Relaxed structures from a DFT study of NiSi (Pnma); MnP-type structure, axes b < a < c, in shear on (010) along [100]

They can include metastable forms, forms that only their symmetry keeps from distorting, and reference structures, such as a clean host or a free molecule. Many lattices were held, and may come from another functional.

The crystal (NiSi), relaxed in r2SCAN with its shear strain held at 1.4% and its other strains free:
{"group": "P2_1/c", "cell": {"a": 3.349, "b": 5.56, "c": 5.109, "beta": 90.8}, "sites": [["Ni", "4e", 0.2498, 0.6888, 0.9922], ["Si", "4e", 0.2495, 0.0837, 0.8214]]}

The crystal (NiSi), relaxed in r2SCAN with its shear strain held at 3.5% and its other strains free:
{"group": "P2_1/c", "cell": {"a": 3.358, "b": 5.555, "c": 5.107, "beta": 92.0}, "sites": [["Ni", "4e", 0.2493, 0.6887, 0.9923], ["Si", "4e", 0.2488, 0.084, 0.8217]]}

The crystal (NiSi), relaxed in r2SCAN with its shear strain held at 7% and its other strains free:
{"group": "P2_1/c", "cell": {"a": 3.395, "b": 5.533, "c": 5.096, "beta": 93.96}, "sites": [["Ni", "4e", 0.2484, 0.6885, 0.4928], ["Si", "4e", 0.2475, 0.0853, 0.3229]]}

The crystal (NiSi), relaxed in r2SCAN with its shear strain held at 10.5% and its other strains free:
{"group": "P2_1/c", "cell": {"a": 3.445, "b": 5.506, "c": 5.083, "beta": 95.86}, "sites": [["Ni", "4e", 0.2475, 0.6883, 0.4939], ["Si", "4e", 0.2456, 0.087, 0.3245]]}

The crystal (NiSi), relaxed in r2SCAN with its shear strain held at 14% and its other strains free:
{"group": "P2_1/c", "cell": {"a": 3.516, "b": 5.459, "c": 5.072, "beta": 97.66}, "sites": [["Ni", "4e", 0.2443, 0.688, 0.4961], ["Si", "4e", 0.2433, 0.09, 0.3282]]}

The crystal (NiSi), relaxed in r2SCAN with its shear strain held at 17.5% and its other strains free:
{"group": "P2_1/c", "cell": {"a": 3.614, "b": 5.355, "c": 5.066, "beta": 99.33}, "sites": [["Ni", "4e", 0.241, 0.6863, 0.4982], ["Si", "4e", 0.2403, 0.096, 0.3347]]}

The crystal (NiSi), relaxed in r2SCAN with its shear strain held at 21% and its other strains free:
{"group": "P2_1/c", "cell": {"a": 3.974, "b": 4.655, "c": 5.115, "beta": 100.19}, "sites": [["Ni", "4e", 0.2421, 0.1615, 0.4938], ["Si", "4e", 0.2313, 0.636, 0.3666]]}

The crystal (NiSi), relaxed in r2SCAN with its shear strain held at 19.25% and its other strains free:
{"group": "P2_1/c", "cell": {"a": 3.94, "b": 4.691, "c": 5.1, "beta": 99.41}, "sites": [["Ni", "4e", 0.2417, 0.1638, 0.9917], ["Si", "4e", 0.234, 0.6346, 0.8623]]}

The crystal (NiSi), relaxed in r2SCAN with its shear strain held at 18.37% and its other strains free:
{"group": "P2_1/c", "cell": {"a": 3.649, "b": 5.309, "c": 5.061, "beta": 99.7}, "sites": [["Ni", "4e", 0.2401, 0.6854, 0.4986], ["Si", "4e", 0.2397, 0.0989, 0.3371]]}

The crystal (NiSi), relaxed in r2SCAN with its shear strain held at 16.4% and its other strains free:
{"group": "P2_1/c", "cell": {"a": 3.582, "b": 5.392, "c": 5.066, "beta": 98.82}, "sites": [["Ni", "4e", 0.2578, 0.1869, 0.0024], ["Si", "4e", 0.2587, 0.594, 0.1677]]}

The crystal (NiSi), relaxed in r2SCAN with its shear strain held at 15.2% and its other strains free:
{"group": "P2_1/c", "cell": {"a": 3.547, "b": 5.429, "c": 5.068, "beta": 98.25}, "sites": [["Ni", "4e", 0.2566, 0.1875, 0.0032], ["Si", "4e", 0.2577, 0.5918, 0.1699]]}

The crystal (NiSi), relaxed in PBEsol with its shear strain held at 1.4% and its other strains free:
{"group": "P2_1/c", "cell": {"a": 3.363, "b": 5.513, "c": 5.104, "beta": 90.8}, "sites": [["Ni", "4e", 0.2499, 0.687, 0.4906], ["Si", "4e", 0.2495, 0.087, 0.3213]]}

The crystal (NiSi), relaxed in PBEsol with its shear strain held at 3.5% and its other strains free:
{"group": "P2_1/c", "cell": {"a": 3.373, "b": 5.506, "c": 5.1, "beta": 92.0}, "sites": [["Ni", "4e", 0.2497, 0.6869, 0.4907], ["Si", "4e", 0.2487, 0.0874, 0.3217]]}

The crystal (NiSi), relaxed in PBEsol with its shear strain held at 7% and its other strains free:
{"group": "P2_1/c", "cell": {"a": 3.413, "b": 5.481, "c": 5.085, "beta": 93.95}, "sites": [["Ni", "4e", 0.2494, 0.6865, 0.4912], ["Si", "4e", 0.2474, 0.0891, 0.3229]]}

The crystal (NiSi), relaxed in PBEsol with its shear strain held at 10.5% and its other strains free:
{"group": "P2_1/c", "cell": {"a": 3.476, "b": 5.439, "c": 5.065, "beta": 95.83}, "sites": [["Ni", "4e", 0.2485, 0.6861, 0.492], ["Si", "4e", 0.2454, 0.092, 0.3251]]}

The crystal (NiSi), relaxed in PBEsol with its shear strain held at 14% and its other strains free:
{"group": "P2_1/c", "cell": {"a": 3.571, "b": 5.348, "c": 5.042, "beta": 97.57}, "sites": [["Ni", "4e", 0.2457, 0.6846, 0.493], ["Si", "4e", 0.2439, 0.0979, 0.3298]]}

The crystal (NiSi), relaxed in PBEsol with its shear strain held at 17.5% and its other strains free:
{"group": "P2_1/c", "cell": {"a": 3.927, "b": 4.713, "c": 5.06, "beta": 98.62}, "sites": [["Ni", "4e", 0.2411, 0.1654, 0.4866], ["Si", "4e", 0.2392, 0.6361, 0.356]]}

The crystal (NiSi), relaxed in PBEsol with its shear strain held at 12.25% and its other strains free:
{"group": "P2_1/c", "cell": {"a": 3.518, "b": 5.401, "c": 5.055, "beta": 96.72}, "sites": [["Ni", "4e", 0.2473, 0.6855, 0.4925], ["Si", "4e", 0.2446, 0.0945, 0.3272]]}

The crystal (NiSi), relaxed in PBEsol with its shear strain held at 15.75% and its other strains free:
{"group": "P2_1/c", "cell": {"a": 3.636, "b": 5.274, "c": 5.029, "beta": 98.37}, "sites": [["Ni", "4e", 0.2439, 0.6833, 0.4933], ["Si", "4e", 0.2431, 0.1028, 0.3335]]}

The crystal (NiSi), relaxed in PBEsol with its shear strain held at 16.63% and its other strains free:
{"group": "P2_1/c", "cell": {"a": 3.892, "b": 4.763, "c": 5.051, "beta": 98.26}, "sites": [["Ni", "4e", 0.2407, 0.1679, 0.4857], ["Si", "4e", 0.2414, 0.6338, 0.3523]]}

The crystal (NiSi), relaxed in PBEsol with its shear strain held at 16.19% and its other strains free:
{"group": "P2_1/c", "cell": {"a": 3.849, "b": 4.84, "c": 5.042, "beta": 98.13}, "sites": [["Ni", "4e", 0.2402, 0.1713, 0.4858], ["Si", "4e", 0.2434, 0.6296, 0.3483]]}

The crystal (NiSi), relaxed in PBEsol with its shear strain held at 14.87% and its other strains free:
{"group": "P2_1/c", "cell": {"a": 3.601, "b": 5.317, "c": 5.035, "beta": 97.98}, "sites": [["Ni", "4e", 0.2449, 0.6841, 0.9932], ["Si", "4e", 0.2434, 0.1, 0.8314]]}

The crystal (NiSi), relaxed in RPBE with its shear strain held at 1.4% and its other strains free:
{"group": "P2_1/c", "cell": {"a": 3.375, "b": 5.667, "c": 5.215, "beta": 90.8}, "sites": [["Ni", "4e", 0.2498, 0.6886, 0.4923], ["Si", "4e", 0.2494, 0.0825, 0.3215]]}

The crystal (NiSi), relaxed in RPBE with its shear strain held at 3.5% and its other strains free:
{"group": "P2_1/c", "cell": {"a": 3.387, "b": 5.659, "c": 5.21, "beta": 92.0}, "sites": [["Ni", "4e", 0.2506, 0.1885, 0.0076], ["Si", "4e", 0.2513, 0.5829, 0.1781]]}

The crystal (NiSi), relaxed in RPBE with its shear strain held at 7% and its other strains free:
{"group": "P2_1/c", "cell": {"a": 3.427, "b": 5.634, "c": 5.196, "beta": 93.95}, "sites": [["Ni", "4e", 0.2486, 0.6882, 0.9929], ["Si", "4e", 0.2471, 0.0844, 0.8231]]}

The crystal (NiSi), relaxed in RPBE with its shear strain held at 10.5% and its other strains free:
{"group": "P2_1/c", "cell": {"a": 3.486, "b": 5.597, "c": 5.181, "beta": 95.83}, "sites": [["Ni", "4e", 0.2472, 0.6877, 0.994], ["Si", "4e", 0.2454, 0.0866, 0.8252]]}

The crystal (NiSi), relaxed in RPBE with its shear strain held at 14% and its other strains free:
{"group": "P2_1/c", "cell": {"a": 3.561, "b": 5.544, "c": 5.168, "beta": 97.62}, "sites": [["Ni", "4e", 0.2451, 0.6872, 0.4957], ["Si", "4e", 0.243, 0.0899, 0.3286]]}

The crystal (NiSi), relaxed in RPBE with its shear strain held at 17.5% and its other strains free:
{"group": "P2_1/c", "cell": {"a": 3.678, "b": 5.414, "c": 5.152, "beta": 99.24}, "sites": [["Ni", "4e", 0.2585, 0.1852, 0.5027], ["Si", "4e", 0.2595, 0.5979, 0.6644]]}

The crystal (NiSi), relaxed in RPBE with its shear strain held at 21% and its other strains free:
{"group": "P2_1/c", "cell": {"a": 4.047, "b": 4.736, "c": 5.187, "beta": 100.08}, "sites": [["Ni", "4e", 0.2414, 0.1626, 0.9931], ["Si", "4e", 0.233, 0.6372, 0.8662]]}

The crystal (NiSi), relaxed in RPBE with its shear strain held at 19.25% and its other strains free:
{"group": "P2_1/c", "cell": {"a": 4.009, "b": 4.78, "c": 5.172, "beta": 99.32}, "sites": [["Ni", "4e", 0.2408, 0.1651, 0.9907], ["Si", "4e", 0.236, 0.6355, 0.8615]]}

The crystal (NiSi), relaxed in RPBE with its shear strain held at 18.37% and its other strains free:
{"group": "P2_1/c", "cell": {"a": 3.736, "b": 5.325, "c": 5.146, "beta": 99.55}, "sites": [["Ni", "4e", 0.2393, 0.6834, 0.4967], ["Si", "4e", 0.2414, 0.1036, 0.3388]]}

The crystal (NiSi), relaxed in RPBE with its shear strain held at 17.94% and its other strains free:
{"group": "P2_1/c", "cell": {"a": 3.702, "b": 5.38, "c": 5.15, "beta": 99.41}, "sites": [["Ni", "4e", 0.2405, 0.6845, 0.4972], ["Si", "4e", 0.2408, 0.1001, 0.3369]]}

The crystal (NiSi), relaxed in RPBE with its shear strain held at 15.89% and its other strains free:
{"group": "P2_1/c", "cell": {"a": 3.617, "b": 5.485, "c": 5.159, "beta": 98.52}, "sites": [["Ni", "4e", 0.2434, 0.6863, 0.4967], ["Si", "4e", 0.2416, 0.0934, 0.3319]]}
